Relaxed structures: Pm-3m ScPt3(110) on I-42d ZnSnP2(110)

2 cells of ScPt3(110) on 1 of ZnSnP2(110), with [1-1-1] along [1-11]; the film is strained by +0.4% and +0.2% in the plane and +0.0% along its normal. The learned potential PET-MAD placed the film on the substrate, for up to three pairs of terminations. DFT then relaxed up to 6 Å on each side of the interface, with the rest of the substrate held and the rest of the film rigid, and the same atoms of each slab alone.

The interface (24 P, 30 Pt, 10 Sc, 12 Sn and 12 Zn atoms), relaxed in r2SCAN+rVV10:
88
Lattice="6.9057 0 0 -2.3148 6.5062 0 0 0 50.4" pbc="T T F"
P 5.887 0.788 7.122
P 1.235 3.892 7.059
Zn -0.829 3.083 7.716
Sn 1.399 6.217 7.683
Zn 2.241 3.29 9.154
P 4.525 3.985 9.21
Sn -2.284 6.495 9.27
P 2.356 0.92 9.38
P 1.199 4.122 11.169
Sn 5.744 3.244 11.285
Zn 1.151 6.502 11.295
P 5.72 0.732 11.368
P 2.25 0.742 13.181
Zn 0 0 13.268
Sn 2.296 3.253 13.268
P 4.646 4.138 13.355
P 5.803 0.884 15.172
Sn 3.453 0 15.259
Zn -1.157 3.253 15.259
P 1.093 3.995 15.346
Sn 0 0 17.25
Zn 2.296 3.253 17.25
P 4.546 3.995 17.163
P 2.351 0.884 17.337
Zn 3.453 0 19.24
Sn -1.157 3.253 19.24
P 1.193 4.138 19.153
P 5.703 0.742 19.327
P 2.25 0.742 21.144
Zn 0 0 21.231
Sn 2.296 3.253 21.231
P 4.646 4.138 21.318
P 5.803 0.884 23.135
Sn 3.453 0 23.222
Zn -1.157 3.253 23.222
P 1.093 3.995 23.309
P 4.553 4.049 25.084
Zn 2.361 3.22 25.153
Sn 6.859 0.048 25.27
P 2.331 0.879 25.293
Sn -1.071 3.329 27.103
P 1.33 4.064 27.063
Zn 1.1 6.427 27.125
P 5.616 0.822 27.375
P -0.021 6.371 29.236
P -1.348 4.521 29.344
Sn 1.835 3.598 29.537
Zn 6.127 0.597 29.694
Pt 1.586 1.306 30.849
Pt 1.594 6.162 30.849
Pt -0.622 2.973 30.852
Pt 3.892 4.629 30.85
Pt 6.215 0.525 32.319
Sc 3.942 2.128 32.271
Pt 1.652 3.747 32.38
Sc -0.673 5.386 32.354
Pt 1.635 1.315 33.674
Pt -0.678 2.946 33.679
Pt 3.935 4.58 33.675
Pt 1.624 6.212 33.68
Sc 6.235 0.513 35.096
Pt 3.929 2.141 35.077
Sc 1.628 3.763 35.109
Pt -0.678 5.389 35.084
Pt 1.629 1.326 36.483
Pt -0.676 2.953 36.483
Pt 3.925 4.579 36.483
Pt 1.619 6.206 36.483
Pt 6.234 0.513 37.889
Sc 3.929 2.139 37.889
Pt 1.624 3.766 37.889
Sc -0.681 5.392 37.889
Pt 1.633 1.324 39.272
Pt -0.682 2.957 39.27
Pt 3.929 4.577 39.272
Pt 1.614 6.21 39.27
Sc 6.231 0.514 40.649
Sc 1.621 3.767 40.649
Pt 3.929 2.143 40.703
Pt -0.682 5.396 40.703
Pt 1.647 1.317 42.167
Pt -0.695 2.97 42.168
Pt 3.942 4.57 42.167
Pt 1.6 6.223 42.168
Pt 6.235 0.515 43.277
Pt 1.625 3.768 43.277
Sc 3.928 2.142 43.378
Sc -0.682 5.395 43.378

The strained slab of Pm-3m ScPt3(110) alone (30 Pt and 10 Sc atoms), relaxed in r2SCAN+rVV10:
40
Lattice="6.9057 0 0 -2.3148 6.5062 0 0 0 25.6" pbc="T T F"
Pt 1.652 1.314 6.624
Pt -0.703 2.976 6.624
Pt 3.948 4.567 6.623
Pt 1.593 6.229 6.623
Pt 6.232 0.518 7.93
Sc 3.927 2.145 7.851
Pt 1.622 3.771 7.929
Sc -0.683 5.398 7.852
Pt 1.623 1.335 9.324
Pt -0.674 2.955 9.324
Pt 3.918 4.587 9.324
Pt 1.622 6.208 9.324
Sc 6.233 0.517 10.701
Pt 3.927 2.144 10.698
Sc 1.622 3.771 10.701
Pt -0.683 5.398 10.698
Pt 1.627 1.331 12.082
Pt -0.678 2.957 12.082
Pt 3.922 4.584 12.082
Pt 1.617 6.21 12.082
Pt 6.232 0.518 13.487
Sc 3.927 2.144 13.487
Pt 1.622 3.771 13.487
Sc -0.683 5.397 13.487
Pt 1.631 1.329 14.87
Pt -0.684 2.962 14.869
Pt 3.927 4.582 14.87
Pt 1.612 6.215 14.869
Sc 6.229 0.519 16.247
Sc 1.619 3.772 16.247
Pt 3.927 2.148 16.302
Pt -0.684 5.401 16.302
Pt 1.645 1.322 17.765
Pt -0.697 2.975 17.767
Pt 3.94 4.575 17.765
Pt 1.598 6.228 17.767
Pt 6.233 0.52 18.875
Pt 1.623 3.773 18.875
Sc 3.926 2.147 18.977
Sc -0.684 5.4 18.977

The interface (24 P, 30 Pt, 10 Sc, 12 Sn and 12 Zn atoms), relaxed in r2SCAN+rVV10:
88
Lattice="6.9057 0 0 -2.3148 6.5062 0 0 0 50.4" pbc="T T F"
P 1.235 3.892 6.942
P 5.887 0.788 7.006
Zn -0.829 3.083 7.599
Sn 1.399 6.217 7.566
Zn 2.241 3.29 9.038
P 4.525 3.985 9.093
Sn -2.284 6.495 9.153
P 2.356 0.92 9.263
P 1.199 4.122 11.052
Sn 5.744 3.244 11.168
Zn 1.151 6.502 11.178
P 5.72 0.732 11.251
P 2.25 0.742 13.064
Zn 0 0 13.152
Sn 2.296 3.253 13.152
P 4.646 4.138 13.239
Sn 3.453 0 15.142
P 5.803 0.884 15.055
Zn -1.157 3.253 15.142
P 1.093 3.995 15.229
P 4.546 3.995 17.046
Sn 0 0 17.133
Zn 2.296 3.253 17.133
P 2.351 0.884 17.22
P 1.193 4.138 19.037
Zn 3.453 0 19.124
Sn -1.157 3.253 19.124
P 5.703 0.742 19.211
P 2.25 0.742 21.027
Zn 0 0 21.114
Sn 2.296 3.253 21.114
P 4.646 4.138 21.201
P 5.803 0.884 23.018
Sn 3.453 0 23.105
Zn -1.157 3.253 23.105
P 1.093 3.995 23.192
P 4.521 4.004 24.955
Sn 6.886 0.004 25.131
Zn 2.284 3.261 25.116
P 2.333 0.897 25.167
Sn -1.129 3.236 26.97
P 1.21 4.14 27.036
Zn 1.137 6.49 27.006
P 5.685 0.739 27.245
P 2.316 0.723 28.963
P 4.71 4.166 29.015
Zn 0.009 0.051 29.189
Sn 2.257 3.274 29.2
Pt 1.19 1.565 30.971
Pt 3.489 4.854 30.997
Sc -1.049 3.149 31.13
Sc 1.252 6.431 31.118
Pt 5.825 0.757 32.376
Pt 3.517 2.382 32.409
Pt 1.204 4.001 32.391
Pt -1.104 5.636 32.408
Sc 1.222 1.559 33.839
Pt -1.075 3.181 33.831
Sc 3.518 4.817 33.845
Pt 1.223 6.436 33.827
Pt 5.83 0.746 35.244
Pt 3.542 2.36 35.243
Pt 1.222 4 35.239
Pt -1.068 5.615 35.24
Pt 1.232 1.555 36.623
Sc -1.073 3.182 36.623
Pt 3.527 4.808 36.623
Sc 1.222 6.435 36.623
Pt 5.837 0.742 38.029
Pt 3.532 2.368 38.029
Pt 1.227 3.995 38.029
Pt -1.078 5.621 38.029
Sc 1.233 1.555 39.409
Pt -1.073 3.183 39.408
Sc 3.529 4.808 39.409
Pt 1.222 6.436 39.408
Pt 5.841 0.741 40.775
Pt 3.53 2.371 40.776
Pt 1.231 3.994 40.775
Pt -1.08 5.624 40.776
Pt 1.234 1.56 42.184
Pt 3.529 4.813 42.184
Sc -1.072 3.184 42.252
Sc 1.224 6.438 42.252
Pt 5.816 0.761 43.488
Pt 3.557 2.355 43.489
Pt 1.205 4.015 43.488
Pt -1.053 5.608 43.489

The strained slab of Pm-3m ScPt3(110) alone (30 Pt and 10 Sc atoms), relaxed in r2SCAN+rVV10:
40
Lattice="6.9057 0 0 -2.3148 6.5062 0 0 0 25.6" pbc="T T F"
Sc -1.082 3.181 6.617
Sc 1.214 6.434 6.617
Pt 1.224 1.555 6.723
Pt 3.519 4.808 6.723
Pt 5.809 0.755 7.82
Pt 3.544 2.354 7.821
Pt 1.199 4.009 7.82
Pt -1.066 5.607 7.821
Sc 1.224 1.554 9.349
Pt -1.081 3.181 9.296
Sc 3.519 4.807 9.349
Pt 1.214 6.434 9.296
Pt 5.822 0.746 10.72
Pt 3.532 2.362 10.72
Pt 1.212 3.999 10.72
Pt -1.078 5.615 10.72
Pt 1.225 1.554 12.112
Sc -1.081 3.18 12.112
Pt 3.52 4.807 12.112
Sc 1.215 6.433 12.112
Pt 5.83 0.74 13.518
Pt 3.525 2.367 13.518
Pt 1.22 3.993 13.518
Pt -1.085 5.62 13.518
Sc 1.226 1.553 14.898
Pt -1.081 3.182 14.898
Sc 3.521 4.806 14.898
Pt 1.215 6.435 14.898
Pt 5.834 0.74 16.264
Pt 3.523 2.369 16.265
Pt 1.224 3.993 16.264
Pt -1.087 5.622 16.265
Pt 1.226 1.559 17.673
Sc -1.079 3.183 17.741
Pt 3.522 4.812 17.673
Sc 1.217 6.436 17.741
Pt 5.809 0.76 18.977
Pt 3.55 2.353 18.978
Pt 1.198 4.013 18.977
Pt -1.06 5.607 18.978
